Relaxed structures from a DFT study of the etch step (*Si)2(*SiH)GeH + HF(g) → (*Si)(*SiH)GeHF + *SiH (HF breaking the Ge-Si back bond) on Si0.5Ge0.5(100)-(2×1), with one H on each dimer atom

They can include metastable forms and reference structures, such as a clean host or a free molecule. Learned potentials proposed many of the starting structures, and made any amorphous part.

A slab (FGe28H25Si28), relaxed in r2SCAN+rVV10 with the first 32 atoms held:
82
Lattice="11.0667 0 0 0 11.0667 0 0 0 25" pbc="T T F"
H 3.598 0.842 6.015
H 9.121 0.841 6.005
H 4.704 1.916 6.021
H 10.257 1.954 6.036
H 0.807 3.582 6.037
H 6.372 3.599 6.016
H 1.93 4.685 6.029
H 7.483 4.721 6.046
H 9.133 6.326 6.044
H 3.584 6.371 6
H 4.724 7.489 6.036
H 10.237 7.505 6.044
H 0.831 9.102 6.049
H 6.342 9.119 6.042
H 1.928 10.234 6.016
H 7.467 10.225 6.018
Ge 2.767 0 6.959
Ge 8.3 0 6.959
Si 0 2.767 6.959
Ge 5.533 2.767 6.959
Ge 2.767 5.533 6.959
Si 8.3 5.533 6.959
Si 0 8.3 6.959
Si 5.533 8.3 6.959
Si 1.383 1.383 8.343
Ge 6.917 1.383 8.343
Si 4.15 4.15 8.343
Ge 9.683 4.15 8.343
Si 1.383 6.917 8.343
Si 6.917 6.917 8.343
Ge 4.15 9.683 8.343
Ge 9.683 9.683 8.343
Si 2.723 2.807 9.672
Si 0.043 5.513 9.704
Ge 5.536 5.537 9.731
Si 8.254 8.3 9.69
Si 5.55 11.034 9.712
Ge 0.006 0.034 9.752
Ge 8.319 2.774 9.772
Ge 2.768 8.272 9.756
Ge 4.109 1.366 10.968
Ge 9.643 6.884 10.994
Si 1.368 4.136 11.13
Si 6.934 4.181 11.088
Si 1.387 9.679 11.066
Si 9.722 1.436 11.159
Ge 6.91 9.661 11.18
Ge 4.195 6.925 11.261
Ge 5.513 2.765 12.34
Si 8.293 5.545 12.422
Ge 11.014 8.311 12.368
Si 2.773 11.032 12.352
Ge 8.339 0.078 12.539
Si 0.049 2.737 12.549
Ge 2.71 5.508 12.618
Si 5.586 8.302 12.722
Si 1.461 1.266 13.805
Ge 9.642 4.157 13.848
Si 9.792 9.756 13.793
Ge 6.803 1.42 13.897
Ge 4.17 4.031 13.91
Ge 1.246 6.993 13.942
Si 4.068 9.757 13.859
Si 7 6.775 13.982
H 8.835 8.937 14.564
Si 4.986 0.445 15.109
Ge 3.24 2.154 15.135
Ge 7.75 3.271 15.148
Si 5.984 4.978 15.098
Ge 2.229 8.882 15.14
Si 0.489 10.613 15.071
Si 10.675 5.813 15.216
Ge 8.617 6.927 15.845
H 0.111 11.042 16.446
H 5.361 0.053 16.498
H 0.184 5.223 16.46
H 5.621 5.353 16.495
H 2.811 2.517 16.564
H 8.155 2.92 16.589
H 2.618 8.542 16.586
F 8.871 8.433 16.725
H 8.003 6.083 16.984

A slab (FGe28H25Si28), relaxed in r2SCAN+rVV10 with the first 32 atoms held:
82
Lattice="11.0667 0 0 0 11.0667 0 0 0 25" pbc="T T F"
H 3.598 0.842 6.015
H 9.121 0.841 6.006
H 4.704 1.916 6.021
H 10.257 1.954 6.036
H 0.807 3.582 6.037
H 6.372 3.599 6.017
H 1.93 4.685 6.029
H 7.483 4.721 6.046
H 9.133 6.326 6.044
H 3.584 6.371 6
H 4.724 7.488 6.036
H 10.237 7.505 6.044
H 0.831 9.102 6.049
H 6.342 9.119 6.042
H 1.928 10.234 6.017
H 7.467 10.225 6.018
Ge 2.767 0 6.959
Ge 8.3 0 6.959
Si 0 2.767 6.959
Ge 5.533 2.767 6.959
Ge 2.767 5.533 6.959
Si 8.3 5.533 6.959
Si 0 8.3 6.959
Si 5.533 8.3 6.959
Si 1.383 1.383 8.343
Ge 6.917 1.383 8.343
Si 4.15 4.15 8.343
Ge 9.683 4.15 8.343
Si 1.383 6.917 8.343
Si 6.917 6.917 8.343
Ge 4.15 9.683 8.343
Ge 9.683 9.683 8.343
Si 2.724 2.809 9.673
Si 0.05 5.519 9.705
Ge 5.544 5.526 9.713
Ge 2.72 8.293 9.729
Si 8.263 8.306 9.691
Si 5.56 11.047 9.713
Ge 11.061 0.043 9.772
Ge 8.34 2.724 9.799
Ge 4.13 1.39 10.973
Ge 9.675 6.916 10.996
Si 1.36 4.127 11.133
Si 6.952 4.163 11.065
Si 1.373 9.698 11.087
Ge 4.128 6.916 11.151
Ge 6.913 9.663 11.178
Si 9.713 1.372 11.269
Si 2.772 0.01 12.342
Ge 5.558 2.768 12.363
Si 8.289 5.567 12.359
Ge 11.046 8.307 12.43
Si 0.025 2.783 12.592
Ge 2.763 5.48 12.583
Si 5.46 8.305 12.554
Ge 8.346 11.013 12.716
Si 6.863 6.831 13.734
Si 1.502 1.341 13.803
Si 4.096 9.8 13.811
Ge 4.256 4.084 13.936
Ge 9.627 4.279 13.877
Ge 1.37 6.974 13.923
Ge 6.847 1.455 13.958
Si 9.853 9.606 14.044
H 7.734 7.776 14.47
Si 5.007 0.467 15.112
Ge 3.289 2.204 15.141
Si 6.057 5.11 15.123
Ge 2.316 8.899 15.118
Si 0.604 10.663 15.067
Ge 7.772 3.361 15.186
Si 10.753 5.913 15.223
Ge 9.659 7.979 15.872
H 0.281 0.004 16.465
H 5.337 0.033 16.5
H 0.223 5.301 16.475
H 5.689 5.546 16.497
H 2.845 2.545 16.571
H 8.175 3.024 16.63
H 2.722 8.559 16.559
F 8.125 7.759 16.71
H 10.507 8.55 17.032
